Relaxed structures: Fm-3m NaI(110) on Pnma YAlO3(100)

4 cells of NaI(110) on 3 of YAlO3(100), with [1-10] along [01-1]; the film is strained by −0.1% and −0.8% in the plane and +0.4% along its normal. The learned potential PET-MAD placed the film on the substrate, for up to three pairs of terminations. DFT then relaxed up to 6 Å on each side of the interface, with the rest of the substrate held and the rest of the film rigid, and the same atoms of each slab alone.

The interface (42 Al, 32 I, 32 Na, 126 O and 42 Y atoms), relaxed in r2SCAN+rVV10:
274
Lattice="5.168 7.3587 0 -10.336 7.3587 0 0 0 50.4" pbc="T T F"
O -1.65 3.56 7.244
O -6.817 7.481 7.245
O -1.649 7.481 7.245
O 3.519 7.481 7.245
O -6.818 10.919 7.244
O -1.65 10.919 7.244
Y -7.61 5.521 7.898
Y -2.442 5.521 7.898
Y 2.726 5.521 7.898
O 0.43 1.84 7.966
O -4.738 9.199 7.966
O 0.43 9.199 7.966
Al -0.122 0.093 8.247
Al -0.123 3.587 8.246
O -5.383 5.519 8.171
O -0.215 5.519 8.171
Al -5.29 7.452 8.247
Al -0.122 7.452 8.247
Al -5.291 10.945 8.246
Al -0.123 10.945 8.246
O -5.383 12.878 8.171
Y -2.548 1.843 8.325
Y -7.716 9.201 8.325
Y -2.548 9.201 8.325
O -3.667 3.975 9.203
O 1.501 3.975 9.203
O -8.834 7.061 9.204
O -3.666 7.061 9.204
O 1.502 7.061 9.204
O -3.667 11.334 9.203
O -1.039 3.371 9.801
O -6.205 7.665 9.803
O -1.037 7.665 9.803
O 4.131 7.665 9.803
O -6.207 10.73 9.801
O -1.039 10.73 9.801
Y -5.051 5.519 10.513
Y 0.117 5.519 10.513
Y -5.051 12.878 10.513
O -8.184 9.198 10.692
O -3.016 9.198 10.692
O 2.152 9.198 10.692
Al -2.587 3.662 10.803
Al -7.756 7.375 10.802
Al -2.587 7.375 10.802
Al 2.581 7.375 10.802
Al -7.756 11.021 10.803
Al -2.587 11.021 10.803
O -7.33 5.519 10.886
O -2.162 5.519 10.886
O 3.006 5.519 10.886
Y -0.051 1.84 11.13
Y -5.219 9.199 11.13
Y -0.051 9.199 11.13
O -4.091 4.005 11.926
O 1.077 4.005 11.926
O -9.258 7.032 11.926
O -4.09 7.032 11.926
O 1.078 7.032 11.926
O -4.091 11.364 11.926
O -1.518 3.357 12.385
O -6.686 7.681 12.385
O -1.518 7.681 12.385
O 3.65 7.681 12.385
O -6.686 10.716 12.385
O -1.518 10.716 12.385
Y -2.645 5.519 13.207
Y 2.523 5.519 13.207
Y -2.645 12.878 13.207
O 0.429 1.84 13.372
O -4.739 9.198 13.372
O 0.429 9.198 13.372
Al 0 0 13.483
Al -5.168 3.679 13.483
Al 0 3.679 13.483
Al -5.168 7.359 13.483
Al 0 7.359 13.483
Al -5.168 11.038 13.483
O -5.597 5.519 13.594
O -0.429 5.519 13.594
O -5.597 12.878 13.594
Y -2.523 1.84 13.759
Y -7.691 9.198 13.759
Y -2.523 9.198 13.759
O -3.65 4.001 14.581
O 1.518 4.001 14.581
O -8.818 7.037 14.581
O -3.65 7.037 14.581
O 1.518 7.037 14.581
O -3.65 11.36 14.581
O -1.066 3.357 15.039
O -6.234 7.681 15.039
O -1.066 7.681 15.039
O 4.102 7.681 15.039
O -6.234 10.716 15.039
O -1.066 10.716 15.039
Y -5.107 5.519 15.861
Y 0.061 5.519 15.861
Y -5.107 12.878 15.861
O -8.181 9.198 16.026
O -3.013 9.198 16.026
O 2.155 9.198 16.026
Al -2.584 3.679 16.137
Al 2.584 3.679 16.137
Al -7.752 7.359 16.137
Al -2.584 7.359 16.137
Al 2.584 7.359 16.137
Al -2.584 11.038 16.137
O -7.323 5.519 16.248
O -2.155 5.519 16.248
O 3.013 5.519 16.248
Y -0.061 1.84 16.413
Y -5.229 9.198 16.413
Y -0.061 9.198 16.413
O -4.102 4.001 17.235
O 1.066 4.001 17.235
O -9.27 7.037 17.235
O -4.102 7.037 17.235
O 1.066 7.037 17.235
O -4.102 11.36 17.235
O -1.518 3.357 17.693
O -6.686 7.681 17.693
O -1.518 7.681 17.693
O 3.65 7.681 17.693
O -6.686 10.716 17.693
O -1.518 10.716 17.693
Y -2.645 5.519 18.515
Y 2.523 5.519 18.515
Y -2.645 12.878 18.515
O 0.429 1.84 18.68
O -4.739 9.198 18.68
O 0.429 9.198 18.68
Al 0 0 18.791
Al -5.168 3.679 18.791
Al 0 3.679 18.791
Al -5.168 7.359 18.791
Al 0 7.359 18.791
Al -5.168 11.038 18.791
O -5.597 5.519 18.902
O -0.429 5.519 18.902
O -5.597 12.878 18.902
Y -2.523 1.84 19.068
Y -7.691 9.198 19.068
Y -2.523 9.198 19.068
O -3.635 3.994 19.868
O 1.529 3.999 19.873
O -8.8 7.041 19.862
O -3.64 7.038 19.877
O 1.53 7.048 19.876
O -3.638 11.353 19.875
O -1.067 3.364 20.361
O -6.232 7.678 20.363
O -1.065 7.67 20.368
O 4.1 7.681 20.355
O -6.23 10.716 20.367
O -1.07 10.722 20.358
Y -5.116 5.529 21.126
Y 0.05 5.514 21.142
Y -5.114 12.873 21.145
O -8.166 9.201 21.36
O -2.993 9.19 21.373
O 2.184 9.203 21.396
Al -2.581 3.716 21.464
Al -2.577 7.342 21.481
Al 2.596 7.336 21.46
Al -7.748 7.353 21.455
Al -7.742 11.042 21.465
Al -2.575 11.041 21.466
O -7.322 5.517 21.585
O -2.147 5.53 21.597
O 3.02 5.508 21.576
Y -0.094 1.838 21.749
Y -0.084 9.201 21.726
Y -5.261 9.199 21.759
O -4.145 4.006 22.438
O -9.308 7.088 22.424
O 1.055 3.972 22.472
O -4.127 7.049 22.48
O 1.066 7.024 22.474
O -4.116 11.327 22.468
O -1.5 3.403 23.067
O -6.687 7.665 23.084
O -1.524 7.665 23.13
O 3.659 7.653 23.068
O -6.704 10.722 23.115
O -1.515 10.722 23.103
Y 2.561 5.502 23.929
O 0.336 9.179 23.934
Y -2.63 12.872 23.911
Al -5.053 3.761 23.996
Al 0.108 3.785 23.994
Y -2.606 5.537 24.016
Al -5.082 7.274 23.995
Al 0.142 7.289 24.014
Al -5.049 11.108 24.013
Al -5.053 14.615 23.986
O 0.201 1.846 24.114
O -4.903 9.207 24.052
O -5.579 12.863 24.145
O -0.398 5.539 24.237
O -5.622 5.518 24.316
Y 2.481 9.231 24.33
Y -7.895 9.174 24.477
Y -2.69 9.182 24.46
O -3.545 3.792 24.972
O -8.726 7.184 24.97
O 1.546 3.842 25.099
O -3.65 7.233 25.102
O 1.653 7.234 25.087
O -3.558 11.176 25.083
I -0.823 9.272 27.036
Na -4.435 6.899 27.226
Na 0.866 3.695 27.29
Na -3.291 11.343 27.344
Na 1.804 7.188 27.352
I -7.075 8.95 27.411
I -1.913 5.202 27.462
I -5.781 13.03 27.48
I -1.324 1.751 29.437
I -6.421 5.414 29.409
Na -3.794 3.655 29.5
Na -9.086 7.273 29.46
Na -1.332 7.276 29.697
I -3.862 9.118 29.679
I 1.286 5.441 29.844
Na -6.407 11.026 29.756
Na -5.222 7.273 31.84
I -7.796 9.101 31.821
I 0.068 9.146 31.794
Na -2.505 10.969 31.844
Na -0.094 3.546 31.859
I -2.633 5.446 31.89
Na 2.694 7.325 31.866
I -5.072 12.821 31.896
I -1.277 1.766 34.134
Na -3.861 3.606 34.134
I -6.445 5.445 34.134
I 1.307 5.445 34.134
Na -9.029 7.285 34.134
Na -1.277 7.285 34.134
I -3.861 9.125 34.134
Na -6.445 10.964 34.134
Na 0.015 3.606 36.4
I -2.569 5.445 36.4
Na -5.153 7.285 36.4
Na 2.599 7.285 36.4
I -7.737 9.125 36.4
I 0.015 9.125 36.4
Na -2.569 10.965 36.4
I -5.153 12.804 36.4
I -1.277 1.766 38.666
Na -3.861 3.606 38.666
I -6.445 5.445 38.666
I 1.307 5.445 38.666
Na -9.029 7.285 38.666
Na -1.277 7.285 38.666
I -3.861 9.125 38.666
Na -6.445 10.964 38.666
I -2.564 5.444 40.89
I -7.732 9.124 40.89
I 0.02 9.124 40.89
I -5.148 12.803 40.89
Na 0.023 3.606 41.025
Na -5.145 7.285 41.025
Na 2.607 7.285 41.025
Na -2.561 10.964 41.025
Na -3.852 3.603 42.963
Na -9.02 7.283 42.963
Na -1.268 7.283 42.963
Na -6.436 10.962 42.963
I -1.269 1.76 43.229
I -6.437 5.439 43.229
I 1.315 5.439 43.229
I -3.853 9.119 43.229

The strained slab of Fm-3m NaI(110) alone (32 I and 32 Na atoms), relaxed in r2SCAN+rVV10:
64
Lattice="5.168 7.3587 0 -10.336 7.3587 0 0 0 30.24" pbc="T T F"
I -2.552 5.431 7.166
I -7.713 9.108 7.163
I 0.017 9.124 7.16
I -5.145 12.803 7.165
Na 0.042 3.589 7.449
Na -5.131 7.273 7.449
Na 2.6 7.292 7.446
Na -2.567 10.971 7.449
Na -1.27 7.276 9.346
Na -6.433 10.963 9.347
Na -3.854 3.601 9.354
Na -9.019 7.279 9.358
I -1.268 1.764 9.522
I -6.436 5.446 9.528
I 1.317 5.443 9.519
I -3.852 9.123 9.525
I -2.565 5.441 11.724
I -7.735 9.125 11.719
I 0.021 9.12 11.72
I -5.148 12.803 11.723
Na 0.022 3.605 11.777
Na -5.145 7.283 11.778
Na 2.604 7.281 11.777
Na -2.563 10.961 11.777
I -1.275 1.764 13.985
Na -3.859 3.604 13.985
I -6.443 5.443 13.985
I 1.309 5.443 13.985
Na -9.027 7.283 13.985
Na -1.275 7.283 13.985
I -3.859 9.123 13.985
Na -6.443 10.963 13.985
Na 0.017 3.604 16.251
I -2.567 5.443 16.251
Na -5.151 7.283 16.251
Na 2.601 7.283 16.251
I -7.735 9.123 16.251
I 0.017 9.123 16.251
Na -2.567 10.963 16.251
I -5.151 12.802 16.251
I -1.275 1.764 18.517
Na -3.859 3.604 18.517
I -6.443 5.443 18.517
I 1.309 5.443 18.517
Na -9.027 7.283 18.517
Na -1.275 7.283 18.517
I -3.859 9.123 18.517
Na -6.443 10.963 18.517
I -2.562 5.442 20.741
I -7.73 9.122 20.741
I 0.022 9.122 20.741
I -5.146 12.801 20.741
Na 0.025 3.604 20.876
Na -5.143 7.283 20.876
Na 2.609 7.283 20.876
Na -2.559 10.962 20.876
Na -3.85 3.601 22.814
Na -9.018 7.281 22.814
Na -1.266 7.281 22.814
Na -6.434 10.96 22.814
I -1.267 1.758 23.08
I -6.435 5.437 23.08
I 1.317 5.437 23.08
I -3.851 9.117 23.08
